Relaxed structures from a DFT study of RuCpEt(CO)2 adsorbed on bare Ru(0001)

They can include metastable forms and reference structures, such as a clean host or a free molecule. Learned potentials proposed many of the starting structures, and made any amorphous part.

A slab (C9H10O2Ru65), relaxed in vdW-DF2 with the first 32 atoms held:
86
Lattice="11.1785 0 0 -5.5893 9.6809 0 0 0 27.9774" pbc="T T F"
Ru 0 1.613 5.181
Ru 2.795 1.613 5.181
Ru 5.589 1.613 5.181
Ru 8.384 1.613 5.181
Ru -1.398 4.034 5.181
Ru 1.398 4.034 5.181
Ru 4.191 4.034 5.181
Ru 6.987 4.034 5.181
Ru -2.795 6.455 5.181
Ru 0 6.455 5.181
Ru 2.795 6.455 5.181
Ru 5.589 6.455 5.181
Ru -4.191 8.874 5.181
Ru -1.398 8.874 5.181
Ru 1.398 8.874 5.181
Ru 4.191 8.874 5.181
Ru 1.398 0.807 7.384
Ru 4.191 0.807 7.384
Ru 6.987 0.807 7.384
Ru 9.782 0.807 7.384
Ru 0 3.227 7.384
Ru 2.795 3.227 7.384
Ru 5.589 3.227 7.384
Ru 8.384 3.227 7.384
Ru -1.398 5.647 7.384
Ru 1.398 5.647 7.384
Ru 4.191 5.647 7.384
Ru 6.987 5.647 7.384
Ru -2.795 8.068 7.384
Ru 0 8.068 7.384
Ru 2.795 8.068 7.384
Ru 5.589 8.068 7.384
Ru 0.024 1.599 9.583
Ru 2.802 1.614 9.561
Ru 5.591 1.612 9.588
Ru 8.389 1.607 9.574
Ru -1.395 4.03 9.575
Ru 1.404 4.018 9.577
Ru 4.191 4.029 9.597
Ru 6.996 4.03 9.579
Ru -2.791 6.44 9.581
Ru 0.006 6.447 9.572
Ru 2.802 6.444 9.578
Ru 5.601 6.438 9.558
Ru -4.182 8.884 9.561
Ru -1.403 8.876 9.589
Ru 1.395 8.871 9.578
Ru 4.202 8.871 9.575
Ru 6.955 0.805 11.696
Ru 9.822 0.783 11.731
Ru 5.633 3.232 11.692
Ru 8.374 3.231 11.687
Ru -0.017 3.261 11.693
Ru -1.384 5.634 11.698
Ru 1.378 5.633 11.696
Ru 4.189 5.614 11.721
Ru 7.018 5.599 11.682
Ru -2.776 8.025 11.698
Ru -0.003 8.072 11.696
Ru 2.735 8.086 11.678
Ru 4.246 0.784 11.762
Ru 2.775 3.286 11.761
Ru 5.578 8.095 11.758
Ru 1.333 0.768 11.9
C 2.761 1.626 13.188
C 4.953 7.497 13.717
H -3.215 8.029 13.782
O 4.46 6.458 14.103
Ru 5.512 9.32 14.166
O 2.966 1.818 14.361
H 8.968 1.948 14.388
C -3.68 8.422 14.71
C 9.607 1.328 14.993
H -3.064 9.254 15.041
H 0.303 2.549 15.191
C -0.255 1.663 15.448
H 6.875 6.431 15.4
H 2.735 9.217 15.403
C 9.256 0.058 15.557
C -3.7 7.28 15.73
H -2.679 6.913 15.894
C 0.195 0.613 16.298
C 4.755 9.299 16.376
H -4.084 7.607 16.7
H 1.152 0.579 16.794
H 4.786 8.388 16.951
